Relaxed surfaces of Na2SnTeO6 (P21/c)

Miller indices refer to the conventional cell with roughly a = 5.4 Å, b = 5.5 Å, c = 9.4 Å, beta = 125.1°. A slab's termination, or an adsorbate's site, needn't be the most stable one. Unless it was free, the lattice is the bulk crystal's, which may come from another functional.

A (001) slab (8 Na, 24 O, 4 Sn and 4 Te atoms), relaxed in r2SCAN+rVV10:
40
Lattice="5.3839 0 0 0 5.468 0 0 0 30.178" pbc="T T F"
O 3.147 2.598 7.429
Na 0.011 2.925 7.389
O 1.494 4.266 8.813
O 1.02 1.642 8.944
Te 2.662 2.703 9.188
Sn 0.019 5.464 9.497
O 4.188 3.879 9.631
O 3.752 1.18 9.754
O 2.178 2.894 11.096
Na 5.294 2.531 11.195
Na 2.776 5.207 11.233
O 0.562 0.161 11.398
O 3.83 1.072 12.811
O 4.341 3.912 12.778
Sn 2.676 2.731 13.112
Te 5.38 0.004 13.22
O 1.039 1.571 13.577
O 1.542 4.373 13.551
Na 2.634 0.24 15.078
O 3.198 2.592 15.123
Na 0.057 2.974 15.1
O 4.877 5.326 15.055
O 1.149 1.639 16.627
O 1.652 4.305 16.601
Te 2.695 2.738 16.958
Sn 0.015 5.465 17.066
O 3.733 1.178 17.4
O 4.245 3.806 17.367
O 2.129 2.895 18.78
Na 5.298 2.473 18.945
Na 2.781 5.265 18.983
O 0.513 0.16 19.082
O 4.323 3.914 20.424
O 3.887 1.145 20.548
Sn 2.672 2.73 20.681
Te 0.029 5.437 20.99
O 1.671 4.376 21.234
O 1.197 1.532 21.365
O 4.928 5.332 22.749
Na 2.68 0.191 22.789

A (10-1) slab (8 Na, 24 O, 4 Sn and 4 Te atoms), relaxed in r2SCAN+rVV10:
40
Lattice="5.468 0 0 0 7.6803 0 0 0 25.1586" pbc="T T F"
O 4.338 3.951 7.414
O 4.273 7.484 7.586
Na 0 1.934 7.813
O 2.535 1.79 7.959
Na 0.05 5.688 8.237
Sn 2.889 3.784 8.609
Te 2.839 0.049 8.68
O 2.367 5.861 8.808
O 1.112 0.352 9.501
O 1.096 3.501 9.582
O 3.731 0.314 10.305
O 3.875 3.473 10.345
O 5.334 5.69 10.691
Te 0.067 3.841 11.208
Na 3.005 5.75 11.246
Sn 0.074 7.668 11.233
Na 2.519 1.946 11.279
O 0.236 1.987 11.695
O 1.658 4.208 12.217
O 1.753 7.318 12.347
O 4.487 4.202 12.812
O 4.392 7.311 12.942
O 2.97 1.852 13.464
Na 5.253 1.893 13.879
Sn 2.808 3.852 13.926
Na 0.271 5.77 13.913
Te 2.8 7.679 13.951
O 2.6 5.83 14.467
O 1.141 0.367 14.814
O 0.997 3.526 14.853
O 3.83 0.338 15.576
O 3.846 3.488 15.657
O 5.101 5.658 16.35
Sn 0.155 0.056 16.549
Te 0.105 3.791 16.479
Na 2.784 5.832 16.921
O 5.269 2.05 17.2
Na 2.734 1.906 17.345
O 1.539 4.036 17.573
O 1.604 7.569 17.745

A (11-3) slab (16 Na, 48 O, 8 Sn and 8 Te atoms), relaxed in r2SCAN+rVV10:
80
Lattice="7.6737 0 0 0.1192 10.8561 0 0 0 25.4174" pbc="T T F"
O 3.667 4.185 7.362
O 0.205 6.622 7.536
O 3.561 9.636 7.471
O 7.315 1.286 7.557
Na 5.643 5.449 7.744
Na 5.658 10.642 7.942
O 5.857 8.185 8.139
Na 1.775 10.792 8.139
Na 2.059 5.493 8.248
O 1.862 2.174 8.699
Sn 3.835 2.88 8.721
Te 7.656 2.564 8.815
O 5.919 3.32 8.756
Te 7.624 7.913 8.805
Sn 3.858 8.277 8.757
O 1.82 7.987 9.191
O 7.483 9.728 9.498
O 0.541 4.244 9.603
O 4.101 6.4 9.6
O 4.325 1.129 9.726
O 7.139 6.99 10.331
O 4.28 9.266 10.432
O 7.431 1.711 10.454
O 3.517 3.84 10.463
O 2.008 0.018 10.788
Na 1.834 2.539 11.244
Te 3.853 0.054 11.324
Na 5.555 2.631 11.333
Sn 7.729 5.335 11.327
Te 3.885 5.478 11.331
Sn 0.147 10.761 11.331
O 5.733 4.921 11.436
O 2.013 5.919 11.389
Na 2.243 8.209 11.501
Na 5.931 8.314 11.631
O 5.704 0.022 11.821
O 4.233 7.057 12.333
O 3.552 1.638 12.359
O 0.359 9.047 12.373
O 0.484 3.749 12.541
O 3.531 9.819 12.876
O 3.656 4.52 13.044
O 0.344 1.073 13.058
O 7.456 6.511 13.084
O 5.866 2.689 13.596
Na 5.758 5.253 13.786
Na 1.772 5.358 13.916
O 2.002 7.648 14.029
O 5.957 8.647 13.981
Na 6.015 0.08 14.084
Te 0.044 2.657 14.094
Sn 3.869 2.806 14.086
Te 0.131 8.089 14.087
Sn 3.96 8.232 14.09
Na 2.062 0.173 14.173
O 1.889 2.693 14.629
O 4.139 1 14.963
O 7.409 4.301 14.985
O 0.499 9.728 14.954
O 4.55 6.578 15.086
O 7.245 1.582 15.691
O 7.588 7.168 15.818
O 3.474 9.324 15.814
O 4.206 3.839 15.92
O 2.195 5.581 16.227
Te 3.914 0.148 16.602
Te 4.065 5.655 16.612
O 2.034 0.537 16.718
Sn 0.157 5.29 16.66
O 5.77 10.248 16.661
Sn 0.181 10.687 16.696
Na 1.956 8.075 17.17
Na 2.241 2.776 17.279
O 5.832 5.382 17.278
Na 6.031 2.926 17.476
Na 6.046 8.118 17.673
O 4.255 1.425 17.86
O 0.454 3.932 17.946
O 3.811 6.946 17.882
O 0.348 9.383 18.056

A (111) slab (16 Na, 48 O, 8 Sn and 8 Te atoms), relaxed in r2SCAN+rVV10:
80
Lattice="7.6737 0 0 -0.1188 10.8563 0 0 0 25.2654" pbc="T T F"
O 3.569 4.049 7.345
O 0.177 1.522 7.364
O 7.366 6.894 7.364
O 3.42 9.336 7.517
Na 5.75 2.57 7.704
Na 5.636 8.269 7.861
Na 1.579 8.111 8.047
O 5.53 10.809 8.054
Na 1.962 2.6 8.185
O 2.053 5.922 8.643
Sn 7.642 0.188 8.695
O 5.696 4.764 8.721
Te 3.83 5.236 8.705
Sn 7.607 5.55 8.671
Te 3.753 10.673 8.718
O 2.018 0.058 9.095
O 4.083 1.647 9.349
O 4.361 6.916 9.525
O 0.444 3.802 9.646
O 7.281 9.183 9.581
O 7.195 1.219 10.337
O 3.491 4.347 10.304
O 4.162 9.812 10.303
O 7.446 6.511 10.432
O 1.866 8.164 10.727
Na 1.792 5.588 11.143
Sn 3.9 2.624 11.24
Te 0.011 8.207 11.247
O 1.882 2.209 11.313
Te 0.048 2.777 11.266
Na 5.6 5.504 11.259
Sn 3.835 8.059 11.27
O 5.865 3.256 11.357
Na 2.086 10.775 11.436
Na 5.844 10.66 11.536
O 5.819 8.151 11.736
O 0.223 9.833 12.217
O 4.234 0.979 12.338
O 0.477 4.291 12.367
O 3.509 6.382 12.375
O 7.456 1.754 12.927
O 0.387 7.207 12.891
O 3.42 9.298 12.899
O 3.674 3.756 13.048
O 5.751 5.438 13.529
Na 5.726 2.929 13.729
Na 1.811 2.814 13.829
O 5.705 10.333 13.909
Sn 0.116 0.109 14.025
O 2.133 0.524 13.952
Te 3.886 5.382 14.018
Sn 0.062 5.53 13.995
Na 5.97 8.085 14.007
Te 3.849 10.812 13.999
Na 2.105 8.001 14.122
O 2.031 5.425 14.539
O 4.124 7.078 14.834
O 4.494 1.514 14.928
O 7.409 3.777 14.963
O 0.406 9.242 14.961
O 3.453 9.788 15.62
O 4.289 4.406 15.685
O 7.209 6.673 15.741
O 7.606 1.086 15.916
O 1.998 2.675 16.17
Te 0.144 2.916 16.547
O 5.875 8.825 16.544
Sn 4.047 2.544 16.57
O 1.844 7.667 16.623
Sn 3.963 8.039 16.594
Te 0.067 8.353 16.56
Na 2.054 0.133 17.08
O 6.041 2.78 17.211
Na 2.318 5.478 17.219
Na 5.935 5.32 17.404
Na 5.94 0.163 17.561
O 0.477 4.253 17.748
O 3.838 1.211 17.902
O 4.205 6.695 17.901
O 0.328 9.54 17.921

A (11-1) slab (12 Na, 36 O, 6 Sn and 6 Te atoms), relaxed in r2SCAN+rVV10:
60
Lattice="7.6737 0 0 0.0002 7.6803 0 0 0 26.2148" pbc="T T F"
O 7.22 3.674 7.357
Na 5.886 5.659 7.412
O 4.134 7.149 7.416
Na 2.113 5.881 7.479
O 1.909 3.65 8.744
O 0.185 5.853 8.678
O 1.969 0.356 8.851
O 4.281 1.89 8.983
Te 7.665 3.862 9.11
Te 3.866 0.003 9.164
Sn 0.049 0.041 9.384
Sn 3.802 3.798 9.417
O 5.76 4.239 9.573
O 3.423 5.788 9.564
O 5.741 7.412 9.645
O 7.492 2.008 9.688
Na 1.811 1.88 10.97
Na 5.613 1.886 11.008
O 0.366 4.245 11.003
O 3.525 0.34 11.092
O 3.424 3.4 11.327
Na 5.971 5.764 11.266
O 0.455 7.319 11.289
Na 2.088 5.759 11.381
O 4.123 5.681 12.618
O 5.895 0.344 12.697
O 5.754 3.475 12.715
O 0.504 1.862 12.853
Te 0.059 0 13.107
Sn 3.896 0 13.107
Sn 0.06 3.84 13.107
Te 3.896 3.84 13.107
O 7.289 5.818 13.362
O 2.039 4.205 13.5
O 1.898 7.336 13.517
O 3.67 1.999 13.597
Na 5.705 1.921 14.834
O 7.338 0.361 14.926
Na 1.822 1.916 14.949
O 4.369 4.28 14.888
O 4.268 7.34 15.123
O 7.427 3.435 15.212
Na 2.18 5.794 15.206
Na 5.982 5.8 15.244
O 0.301 5.672 16.527
O 2.052 0.268 16.57
O 2.033 3.441 16.642
O 4.37 1.892 16.651
Sn 3.991 3.882 16.798
Sn 0.071 7.64 16.831
Te 0.128 3.818 17.105
Te 3.927 7.677 17.05
O 3.512 5.79 17.232
O 5.824 7.324 17.364
O 7.608 1.827 17.537
O 5.884 4.03 17.471
Na 5.68 1.799 18.735
O 3.659 0.531 18.798
Na 1.907 2.022 18.802
O 0.573 4.006 18.858

A (010) slab (8 Na, 24 O, 4 Sn and 4 Te atoms), relaxed in r2SCAN+rVV10:
40
Lattice="5.3839 0 0 0.0003 7.6803 0 0 0 25.3365" pbc="T T F"
O 1.458 0.116 7.34
O 1.287 3.763 7.321
Na 0.064 1.919 7.481
Na 0.211 5.703 7.99
O 3.306 1.816 8.455
Te 2.616 0.049 8.749
Sn 2.561 3.752 8.724
O 2.33 5.855 8.905
O 4.384 7.348 9.402
O 4.351 4.157 9.621
O 1.658 0.441 10.291
O 1.54 3.489 10.424
Sn 5.266 0.021 11.249
Na 2.567 5.712 11.225
O 4.773 1.98 11.278
Te 5.268 3.818 11.294
O 0.322 5.701 11.383
Na 2.545 1.948 11.696
O 3.704 4.159 12.354
O 3.58 7.375 12.385
O 1.011 0.319 12.982
O 0.888 3.535 12.952
Na 5.237 5.788 13.64
O 3.014 1.861 13.953
Te 2.576 7.658 14.043
Na 5.258 1.872 14.112
Sn 2.574 3.861 14.087
O 2.082 5.82 14.059
O 4.232 7.329 14.912
O 4.35 4.281 15.045
O 1.659 0.317 15.715
O 1.692 3.508 15.935
O 5.022 2.015 16.431
Te 5.309 3.89 16.588
Sn 5.253 7.593 16.613
O 0.614 5.656 16.881
Na 2.903 1.863 17.346
Na 2.756 5.759 17.856
O 4.15 3.956 17.996
O 3.979 7.603 18.016

A (001) slab (12 Na, 36 O, 6 Sn and 6 Te atoms), relaxed in r2SCAN+rVV10 with the first 24 atoms held:
60
Lattice="5.3839 0 0 0 5.468 0 0 0 37.8583" pbc="T T F"
O 4.891 5.326 15.021
Na 2.64 0.233 15.088
Na 0.051 2.967 15.09
O 3.184 2.592 15.157
O 1.663 4.311 16.639
O 1.131 1.666 16.655
Sn 5.383 0 17.009
Te 2.691 2.734 17.009
O 3.72 1.157 17.379
O 4.252 3.802 17.363
Na 5.331 2.501 18.928
O 2.199 2.876 18.861
Na 2.743 5.235 18.93
O 0.492 0.142 18.997
O 3.823 1.068 20.495
O 4.355 3.891 20.48
Te 5.383 0 20.849
Sn 2.691 2.734 20.849
O 1.028 1.577 21.219
O 1.56 4.4 21.203
O 4.891 5.326 22.701
Na 2.639 0.233 22.768
O 3.183 2.592 22.837
Na 0.051 2.967 22.771
O 3.16 2.597 7.428
Na 0.024 2.923 7.383
O 1.508 4.266 8.808
O 1.032 1.645 8.939
Te 2.675 2.702 9.187
Sn 0.03 5.464 9.481
O 4.202 3.878 9.624
O 3.765 1.177 9.748
O 2.197 2.891 11.098
Na 5.311 2.533 11.185
Na 2.794 5.203 11.229
O 0.581 0.161 11.38
O 3.848 1.074 12.802
O 4.359 3.909 12.77
Sn 2.694 2.73 13.129
Te 0.016 0.004 13.195
O 1.559 4.378 13.543
O 1.052 1.57 13.57
O 1.132 1.644 24.315
O 1.639 4.304 24.289
Te 2.675 2.738 24.664
Sn 5.38 5.464 24.729
O 3.716 1.175 25.089
O 4.227 3.808 25.056
O 2.11 2.895 26.479
Na 5.281 2.469 26.63
Na 2.764 5.267 26.673
O 0.494 0.157 26.761
O 4.309 3.911 28.111
O 3.872 1.144 28.234
Sn 2.661 2.73 28.377
Te 0.015 5.436 28.671
O 1.659 4.379 28.919
O 1.182 1.532 29.051
O 4.915 5.331 30.431
Na 2.667 0.189 30.475
